Relaxed structures from a DFT study of Cu on Ti's site at the prismatic ⟨a⟩ edge dislocation in Ti (P63/mmc)

They can include metastable forms and reference structures, such as a clean host or a free molecule. Learned potentials proposed many of the starting structures, and made any amorphous part.

The defect in the dipole's cell (CuTi647), relaxed in PBEsol with the first 420 atoms held:
648
Lattice="39.0903 0 0 1.3669 30.2865 0 0 0 9.1859" pbc="T T T"
Ti 23.411 1.481 0.001
Ti 20.424 1.571 0.001
Ti 2.349 1.72 0.001
Ti 17.387 1.731 0.001
Ti 5.351 1.794 0.001
Ti 8.366 1.8 0.001
Ti 11.387 1.804 0.001
Ti 14.396 1.802 0.001
Ti 24.913 3.932 0.001
Ti 27.893 3.876 0.001
Ti 21.937 4.013 0.001
Ti 36.849 3.979 0.001
Ti 0.764 4.079 0.001
Ti 18.945 4.115 0.001
Ti 3.854 4.269 0.001
Ti 6.862 4.295 0.001
Ti 9.87 4.295 0.001
Ti 12.877 4.305 0.001
Ti 15.878 4.289 0.001
Ti 26.432 6.398 0.001
Ti 29.382 6.362 0.001
Ti 32.337 6.375 0.001
Ti 35.302 6.436 0.001
Ti 23.477 6.478 0.001
Ti 38.282 6.525 0.001
Ti 2.228 6.642 0.002
Ti 20.506 6.574 0.001
Ti 17.483 6.685 0.001
Ti 5.391 6.898 0.001
Ti 8.375 6.884 0.002
Ti 11.351 6.891 0.001
Ti 14.333 6.92 0.001
Ti 27.943 8.894 0.002
Ti 30.827 8.877 0.002
Ti 33.71 8.913 0.002
Ti 25.071 8.961 0.001
Ti 36.578 9 0.001
Ti 22.211 9.059 0.001
Ti 39.423 9.109 0.001
Ti 19.377 9.171 0.001
Ti 3.113 9.296 0.001
Ti 16.602 9.344 0.001
Ti 5.839 9.607 0.001
Ti 8.523 9.632 0
Ti 11.192 9.638 0.001
Ti 13.875 9.627 0
Ti 29.385 11.42 0.002
Ti 32.224 11.43 0.001
Ti 26.554 11.479 0.002
Ti 35.054 11.508 0.001
Ti 23.729 11.575 0.001
Ti 37.869 11.627 0.001
Ti 20.923 11.703 0.001
Ti 1.561 11.802 0.001
Ti 18.141 11.864 0.001
Ti 4.327 12.024 0.001
Ti 15.372 12.058 0
Ti 7.117 12.158 0
Ti 9.85 12.176 0
Ti 12.583 12.172 0
Ti 25.189 14.102 0.001
Ti 22.401 14.231 0.001
Ti 19.621 14.385 0.001
Ti 2.85 14.49 0
Ti 16.836 14.532 0
Ti 5.649 14.619 0
Ti 14.035 14.642 0
Ti 8.451 14.713 0
Ti 11.234 14.721 0
Ti 23.858 16.759 0.001
Ti 21.082 16.904 0.001
Ti 18.288 17.035 0.001
Ti 15.478 17.134 0
Ti 7.008 17.199 0
Ti 12.66 17.216 0
Ti 9.834 17.254 0
Ti 22.557 19.407 0.001
Ti 19.756 19.527 0.001
Ti 16.933 19.626 0.001
Ti 8.393 19.742 0
Ti 14.098 19.705 0
Ti 11.25 19.751 0
Ti 21.252 21.999 0.001
Ti 18.423 22.095 0.001
Ti 6.919 22.209 0
Ti 9.806 22.24 0
Ti 12.693 22.23 0
Ti 15.567 22.177 0
Ti 17.145 24.63 0.001
Ti 20.098 24.551 0.001
Ti 8.299 24.703 0.001
Ti 11.252 24.716 0.001
Ti 14.201 24.69 0
Ti 21.702 26.948 0.001
Ti 6.763 27.138 0.001
Ti 15.732 27.129 0.001
Ti 18.709 27.059 0.001
Ti 9.754 27.17 0.001
Ti 12.748 27.167 0.001
Ti 23.264 29.322 0.001
Ti 20.234 29.476 0.001
Ti 5.241 29.573 0.001
Ti 8.236 29.614 0.001
Ti 11.249 29.623 0.001
Ti 14.257 29.614 0.001
Ti 17.243 29.571 0.001
Ti 21.884 0.766 2.297
Ti 18.854 0.921 2.297
Ti 3.864 1.004 2.298
Ti 6.856 1.041 2.298
Ti 9.875 1.048 2.298
Ti 12.889 1.037 2.298
Ti 15.872 0.995 2.297
Ti 26.385 3.129 2.298
Ti 23.403 3.187 2.298
Ti 20.412 3.292 2.297
Ti 38.373 3.281 2.298
Ti 2.346 3.454 2.298
Ti 5.339 3.489 2.298
Ti 8.357 3.471 2.298
Ti 11.383 3.473 2.298
Ti 14.395 3.491 2.297
Ti 17.376 3.454 2.297
Ti 24.949 5.619 2.298
Ti 27.9 5.572 2.298
Ti 30.854 5.567 2.298
Ti 33.814 5.604 2.298
Ti 22 5.694 2.297
Ti 36.776 5.669 2.298
Ti 0.678 5.772 2.298
Ti 19.022 5.796 2.297
Ti 3.771 5.925 2.298
Ti 6.843 5.861 2.298
Ti 9.865 5.852 2.298
Ti 12.887 5.869 2.298
Ti 15.95 5.94 2.297
Ti 29.377 8.042 2.298
Ti 23.627 8.146 2.298
Ti 26.494 8.072 2.298
Ti 32.266 8.056 2.298
Ti 35.148 8.111 2.298
Ti 20.787 8.239 2.297
Ti 38.002 8.199 2.298
Ti 1.756 8.311 2.298
Ti 7.156 8.42 2.299
Ti 9.861 8.409 2.297
Ti 12.566 8.43 2.298
Ti 17.958 8.35 2.297
Ti 4.507 8.522 2.297
Ti 15.214 8.545 2.297
Ti 27.948 10.547 2.298
Ti 30.805 10.533 2.298
Ti 25.107 10.613 2.298
Ti 33.66 10.571 2.298
Ti 22.278 10.708 2.297
Ti 36.501 10.655 2.298
Ti 19.467 10.822 2.297
Ti 39.325 10.765 2.298
Ti 3.027 10.933 2.298
Ti 8.491 11.031 2.296
Ti 11.216 11.036 2.297
Ti 16.682 10.976 2.297
Ti 5.783 11.106 2.297
Ti 13.925 11.126 2.296
Ti 26.55 13.103 2.298
Ti 23.738 13.198 2.298
Ti 20.94 13.322 2.297
Ti 1.539 13.408 2.297
Ti 18.159 13.468 2.297
Ti 4.312 13.583 2.297
Ti 15.382 13.616 2.296
Ti 7.101 13.678 2.296
Ti 9.845 13.676 2.296
Ti 12.59 13.691 2.296
Ti 25.184 15.696 2.298
Ti 22.398 15.835 2.297
Ti 19.62 15.993 2.297
Ti 16.836 16.133 2.297
Ti 5.642 16.208 2.297
Ti 14.029 16.231 2.296
Ti 8.444 16.283 2.297
Ti 11.225 16.29 2.296
Ti 21.103 18.517 2.297
Ti 18.306 18.656 2.297
Ti 6.988 18.82 2.297
Ti 12.653 18.835 2.297
Ti 15.484 18.76 2.297
Ti 9.82 18.866 2.297
Ti 19.839 21.173 2.297
Ti 16.987 21.277 2.297
Ti 8.358 21.395 2.297
Ti 11.242 21.402 2.297
Ti 14.12 21.357 2.297
Ti 21.61 23.662 2.297
Ti 15.668 23.847 2.297
Ti 18.626 23.76 2.297
Ti 6.816 23.886 2.297
Ti 9.772 23.919 2.297
Ti 12.721 23.905 2.297
Ti 20.179 26.227 2.297
Ti 17.201 26.312 2.297
Ti 8.265 26.399 2.297
Ti 11.247 26.414 2.297
Ti 14.226 26.38 2.297
Ti 21.695 28.668 2.297
Ti 6.75 28.849 2.297
Ti 15.731 28.833 2.297
Ti 18.706 28.764 2.297
Ti 9.744 28.885 2.297
Ti 12.745 28.879 2.297
Ti 23.411 1.481 4.594
Ti 20.424 1.571 4.594
Ti 2.349 1.72 4.594
Ti 17.387 1.73 4.594
Ti 5.351 1.794 4.594
Ti 8.366 1.8 4.594
Ti 11.387 1.803 4.594
Ti 14.396 1.802 4.594
Ti 24.913 3.932 4.594
Ti 27.893 3.875 4.594
Ti 21.937 4.013 4.594
Ti 36.849 3.979 4.594
Ti 0.764 4.079 4.594
Ti 18.945 4.115 4.594
Ti 3.854 4.269 4.594
Ti 6.862 4.295 4.594
Ti 9.87 4.295 4.594
Ti 12.877 4.305 4.594
Ti 15.878 4.289 4.594
Ti 26.432 6.398 4.594
Ti 29.382 6.362 4.594
Ti 32.337 6.375 4.594
Ti 35.302 6.436 4.594
Ti 23.477 6.478 4.594
Ti 38.282 6.525 4.594
Ti 2.228 6.642 4.595
Ti 20.506 6.574 4.594
Ti 17.483 6.685 4.594
Ti 5.39 6.898 4.594
Ti 8.375 6.884 4.595
Ti 11.351 6.89 4.594
Ti 14.332 6.92 4.594
Ti 27.943 8.894 4.594
Ti 30.827 8.877 4.595
Ti 33.71 8.913 4.595
Ti 25.071 8.961 4.594
Ti 36.578 9 4.594
Ti 22.211 9.059 4.594
Ti 39.423 9.109 4.594
Ti 19.377 9.171 4.594
Ti 3.113 9.296 4.594
Ti 16.602 9.344 4.594
Ti 5.839 9.607 4.594
Ti 8.523 9.632 4.593
Ti 11.192 9.638 4.594
Ti 13.875 9.628 4.593
Ti 29.385 11.419 4.595
Ti 32.224 11.43 4.594
Ti 26.554 11.479 4.594
Ti 35.054 11.508 4.594
Ti 23.729 11.575 4.594
Ti 37.869 11.626 4.594
Ti 20.923 11.703 4.594
Ti 1.561 11.802 4.594
Ti 18.142 11.864 4.594
Ti 4.327 12.024 4.593
Ti 15.372 12.058 4.593
Ti 7.117 12.158 4.593
Ti 9.85 12.176 4.593
Ti 12.583 12.172 4.593
Ti 25.189 14.102 4.594
Ti 22.401 14.23 4.594
Ti 19.621 14.385 4.594
Ti 2.85 14.49 4.593
Ti 16.836 14.532 4.593
Ti 5.649 14.619 4.593
Ti 14.035 14.642 4.593
Ti 8.451 14.714 4.593
Ti 11.234 14.721 4.593
Ti 23.858 16.759 4.594
Ti 21.082 16.904 4.594
Ti 18.288 17.035 4.594
Ti 15.478 17.134 4.593
Ti 7.008 17.199 4.593
Ti 12.66 17.216 4.593
Ti 9.834 17.254 4.593
Ti 22.557 19.407 4.594
Ti 19.756 19.527 4.594
Ti 16.933 19.626 4.593
Ti 8.393 19.742 4.593
Ti 14.098 19.705 4.593
Ti 11.25 19.751 4.593
Ti 21.252 21.999 4.594
Ti 18.423 22.095 4.593
Ti 6.919 22.209 4.593
Ti 9.806 22.24 4.593
Ti 12.693 22.23 4.593
Ti 15.567 22.177 4.593
Ti 17.145 24.63 4.593
Ti 20.098 24.551 4.594
Ti 8.299 24.703 4.593
Ti 11.252 24.716 4.593
Ti 14.201 24.69 4.593
Ti 21.702 26.948 4.594
Ti 6.763 27.138 4.594
Ti 15.732 27.129 4.594
Ti 18.709 27.059 4.594
Ti 9.754 27.17 4.594
Ti 12.748 27.167 4.594
Ti 23.264 29.322 4.594
Ti 20.234 29.476 4.594
Ti 5.241 29.573 4.594
Ti 8.236 29.614 4.594
Ti 11.249 29.623 4.594
Ti 14.257 29.615 4.594
Ti 17.243 29.571 4.594
Ti 21.884 0.766 6.89
Ti 18.854 0.92 6.89
Ti 3.864 1.004 6.89
Ti 6.856 1.041 6.891
Ti 9.875 1.048 6.891
Ti 12.889 1.037 6.89
Ti 15.872 0.995 6.89
Ti 26.385 3.129 6.891
Ti 23.403 3.187 6.89
Ti 20.412 3.292 6.89
Ti 38.373 3.281 6.891
Ti 2.346 3.454 6.891
Ti 5.339 3.489 6.891
Ti 8.357 3.471 6.891
Ti 11.383 3.473 6.891
Ti 14.395 3.491 6.89
Ti 17.376 3.454 6.89
Ti 24.949 5.619 6.891
Ti 27.901 5.572 6.891
Ti 30.854 5.567 6.891
Ti 33.814 5.604 6.891
Ti 22 5.694 6.89
Ti 36.776 5.669 6.891
Ti 0.678 5.773 6.891
Ti 19.022 5.796 6.89
Ti 3.771 5.925 6.891
Ti 6.843 5.861 6.89
Ti 9.865 5.852 6.891
Ti 12.887 5.869 6.891
Ti 15.95 5.94 6.89
Ti 29.377 8.042 6.891
Ti 23.627 8.146 6.891
Ti 26.494 8.072 6.891
Ti 32.266 8.056 6.891
Ti 35.148 8.111 6.891
Ti 20.787 8.239 6.89
Ti 38.002 8.199 6.891
Ti 1.756 8.311 6.891
Ti 7.156 8.42 6.893
Ti 9.861 8.409 6.89
Ti 12.566 8.43 6.89
Ti 17.958 8.35 6.89
Ti 4.507 8.522 6.89
Ti 15.214 8.545 6.89
Ti 27.948 10.547 6.891
Ti 30.805 10.533 6.891
Ti 25.107 10.613 6.891
Ti 33.66 10.571 6.891
Ti 22.278 10.708 6.89
Ti 36.501 10.655 6.891
Ti 19.467 10.822 6.89
Ti 39.325 10.765 6.891
Ti 3.027 10.933 6.891
Ti 8.491 11.031 6.889
Ti 11.216 11.037 6.89
Ti 16.682 10.977 6.89
Ti 5.783 11.106 6.89
Ti 13.925 11.126 6.889
Ti 26.55 13.103 6.891
Ti 23.738 13.198 6.891
Ti 20.94 13.322 6.89
Ti 1.539 13.408 6.89
Ti 18.159 13.468 6.89
Ti 4.312 13.583 6.89
Ti 15.382 13.616 6.889
Ti 7.101 13.678 6.889
Ti 9.845 13.676 6.89
Ti 12.59 13.691 6.889
Ti 25.184 15.696 6.891
Ti 22.398 15.835 6.89
Ti 19.62 15.993 6.89
Ti 16.835 16.133 6.89
Ti 5.642 16.209 6.89
Ti 14.029 16.231 6.89
Ti 8.444 16.283 6.89
Ti 11.226 16.29 6.89
Ti 21.103 18.517 6.89
Ti 18.306 18.656 6.89
Ti 6.988 18.82 6.89
Ti 12.653 18.835 6.89
Ti 15.484 18.76 6.89
Ti 9.82 18.866 6.89
Ti 19.839 21.173 6.89
Ti 16.987 21.277 6.89
Ti 8.358 21.395 6.89
Ti 11.242 21.402 6.89
Ti 14.12 21.357 6.89
Ti 21.61 23.662 6.89
Ti 15.668 23.847 6.89
Ti 18.626 23.76 6.89
Ti 6.816 23.886 6.89
Ti 9.772 23.919 6.89
Ti 12.721 23.905 6.89
Ti 20.179 26.227 6.89
Ti 17.201 26.312 6.89
Ti 8.265 26.399 6.89
Ti 11.247 26.414 6.89
Ti 14.226 26.38 6.89
Ti 21.695 28.668 6.89
Ti 6.75 28.849 6.89
Ti 15.731 28.832 6.89
Ti 18.706 28.764 6.89
Ti 9.744 28.885 6.89
Ti 12.745 28.879 6.89
Ti 26.393 1.414 0
Ti 32.383 1.41 0.01
Ti 38.385 1.558 0
Ti 30.872 3.868 0.001
Ti 33.86 3.907 0
Ti 27.993 14.011 0.002
Ti 30.801 13.985 0.003
Ti 36.376 14.152 0.002
Ti 39.162 14.308 0
Ti 26.634 16.624 0.002
Ti 1.382 16.979 0.002
Ti 4.189 17.102 0.005
Ti 28.08 19.139 0.006
Ti 30.783 19.189 0.022
Ti 25.334 19.26 0.004
Ti 36.213 19.282 0.004
Ti 38.986 19.446 0.03
Ti 4.041 22.135 0.005
Ti 26.205 24.333 0.004
Ti 29.27 24.399 0.005
Ti 38.419 24.447 0.025
Ti 23.086 24.452 -0.001
Ti 24.745 26.786 0
Ti 3.764 27.066 0.005
Ti 29.251 29.214 0.011
Ti 38.286 29.334 0.014
Ti 33.786 26.802 0.061
Ti 32.056 21.838 0.173
Ti 34.786 21.887 0.162
Ti 24.878 0.681 2.297
Ti 27.875 0.654 2.298
Ti 30.87 0.658 2.297
Ti 33.911 0.694 2.298
Ti 36.915 0.784 2.298
Ti 0.86 0.924 2.298
Ti 29.378 3.105 2.298
Ti 32.373 3.131 2.298
Ti 35.366 3.182 2.298
Ti 29.377 13.046 2.298
Ti 32.208 13.044 2.298
Ti 35.034 13.126 2.297
Ti 37.841 13.251 2.298
Ti 27.988 15.594 2.298
Ti 30.795 15.56 2.298
Ti 33.583 15.603 2.297
Ti 36.375 15.747 2.297
Ti 39.15 15.905 2.297
Ti 2.84 16.08 2.297
Ti 29.425 18.071 2.297
Ti 32.201 18.096 2.297
Ti 26.64 18.162 2.298
Ti 34.863 18.179 2.297
Ti 23.875 18.35 2.297
Ti 37.662 18.342 2.297
Ti 1.369 18.588 2.297
Ti 4.163 18.738 2.297
Ti 28.088 20.606 2.298
Ti 30.715 20.621 2.297
Ti 33.426 20.635 2.298
Ti 36.185 20.796 2.297
Ti 25.406 20.868 2.297
Ti 22.655 21.05 2.297
Ti 38.885 21.132 2.297
Ti 2.605 21.238 2.297
Ti 5.481 21.334 2.297
Ti 27.79 23.341 2.298
Ti 30.747 23.416 2.298
Ti 33.793 23.535 2.297
Ti 36.767 23.521 2.297
Ti 24.644 23.557 2.297
Ti 39.951 23.698 2.298
Ti 3.844 23.817 2.297
Ti 32.217 25.945 2.297
Ti 26.249 25.976 2.297
Ti 29.227 25.992 2.297
Ti 35.354 26.029 2.297
Ti 23.176 26.123 2.297
Ti 38.356 26.153 2.297
Ti 2.275 26.258 2.297
Ti 5.281 26.342 2.297
Ti 30.773 28.45 2.297
Ti 24.729 28.518 2.297
Ti 27.72 28.461 2.297
Ti 33.772 28.521 2.297
Ti 36.786 28.541 2.297
Ti 39.849 28.67 2.298
Ti 3.765 28.787 2.297
Ti 32.057 21.839 4.423
Ti 34.786 21.886 4.434
Ti 33.786 26.802 4.534
Ti 26.392 1.414 4.596
Ti 29.382 1.391 4.598
Ti 32.383 1.41 4.586
Ti 35.38 1.467 4.596
Ti 38.385 1.558 4.596
Ti 30.872 3.868 4.595
Ti 33.86 3.908 4.596
Ti 27.993 14.011 4.594
Ti 30.801 13.985 4.592
Ti 33.586 14.035 4.598
Ti 36.376 14.152 4.593
Ti 39.162 14.308 4.595
Ti 26.634 16.624 4.594
Ti 29.415 16.556 4.6
Ti 32.174 16.614 4.596
Ti 34.901 16.68 4.599
Ti 37.687 16.806 4.613
Ti 1.382 16.979 4.593
Ti 4.189 17.102 4.589
Ti 28.08 19.138 4.59
Ti 30.783 19.189 4.572
Ti 25.334 19.26 4.592
Ti 36.213 19.282 4.59
Ti 38.986 19.446 4.565
Ti 2.71 19.583 4.596
Ti 5.546 19.678 4.596
Ti 26.785 21.727 4.606
Ti 29.417 21.844 4.615
Ti 24.064 21.888 4.597
Ti 37.464 21.876 4.62
Ti 1.188 22.033 4.606
Ti 4.041 22.135 4.589
Ti 26.205 24.333 4.591
Ti 29.27 24.399 4.59
Ti 35.297 24.431 4.65
Ti 38.418 24.447 4.569
Ti 23.086 24.452 4.596
Ti 2.355 24.569 4.601
Ti 5.334 24.652 4.597
Ti 24.745 26.786 4.595
Ti 27.746 26.773 4.611
Ti 30.783 26.774 4.604
Ti 36.811 26.825 4.598
Ti 39.831 26.938 4.606
Ti 3.763 27.066 4.59
Ti 29.251 29.214 4.583
Ti 32.259 29.234 4.601
Ti 26.252 29.251 4.597
Ti 35.279 29.262 4.603
Ti 38.286 29.334 4.581
Ti 2.229 29.465 4.597
Ti 33.492 19.379 4.74
Ti 32.337 24.372 4.69
Ti 27.878 0.643 6.89
Ti 24.875 0.682 6.891
Ti 30.898 0.669 6.891
Ti 33.892 0.708 6.891
Ti 36.914 0.774 6.891
Ti 0.867 0.927 6.891
Ti 29.372 3.107 6.891
Ti 32.373 3.126 6.891
Ti 35.373 3.185 6.891
Ti 29.378 13.047 6.891
Ti 32.209 13.046 6.891
Ti 35.034 13.13 6.891
Ti 37.84 13.257 6.89
Ti 27.984 15.594 6.891
Ti 30.798 15.552 6.891
Ti 33.578 15.615 6.89
Ti 36.363 15.744 6.89
Ti 39.16 15.909 6.89
Ti 2.844 16.093 6.89
Ti 29.422 18.082 6.89
Ti 32.134 18.11 6.891
Ti 26.647 18.169 6.891
Ti 34.919 18.222 6.891
Ti 23.88 18.347 6.89
Ti 37.665 18.438 6.89
Ti 1.334 18.603 6.89
Ti 4.155 18.726 6.89
Ti 28.132 20.61 6.89
Ti 30.81 20.558 6.889
Ti 35.975 20.846 6.89
Ti 25.41 20.859 6.89
Ti 22.654 21.05 6.89
Ti 38.84 21.066 6.89
Ti 2.607 21.242 6.89
Ti 33.292 21.21 6.892
Ti 5.473 21.338 6.89
Ti 27.797 23.34 6.89
Ti 30.754 23.311 6.891
Ti 36.896 23.527 6.89
Ti 24.655 23.556 6.891
Cu 33.953 23.616 6.89
Ti 39.889 23.713 6.89
Ti 3.833 23.801 6.89
Ti 29.312 25.944 6.89
Ti 26.259 25.965 6.891
Ti 32.38 26.028 6.89
Ti 23.175 26.126 6.89
Ti 35.276 26.115 6.891
Ti 38.317 26.105 6.891
Ti 2.291 26.264 6.89
Ti 5.275 26.345 6.89
Ti 24.741 28.511 6.89
Ti 27.752 28.469 6.89
Ti 30.748 28.472 6.89
Ti 33.777 28.488 6.89
Ti 36.836 28.565 6.89
Ti 39.829 28.683 6.89
Ti 3.762 28.78 6.891
Ti 33.493 19.378 9.043
Ti 32.338 24.372 9.091
Ti 35.298 24.431 9.131
Ti 29.382 1.391 9.184
Ti 35.38 1.467 9.185
Ti 33.586 14.035 9.183
Ti 29.415 16.557 9.181
Ti 32.174 16.614 9.185
Ti 34.901 16.679 9.182
Ti 37.687 16.806 9.168
Ti 2.71 19.583 9.184
Ti 5.546 19.678 9.184
Ti 26.785 21.727 9.173
Ti 29.417 21.843 9.165
Ti 24.065 21.888 9.184
Ti 37.464 21.877 9.161
Ti 1.189 22.033 9.174
Ti 2.354 24.569 9.18
Ti 5.334 24.652 9.183
Ti 27.746 26.772 9.17
Ti 30.784 26.773 9.176
Ti 36.811 26.825 9.183
Ti 39.832 26.939 9.174
Ti 32.259 29.234 9.18
Ti 26.252 29.251 9.184
Ti 35.279 29.262 9.178
Ti 2.229 29.465 9.184
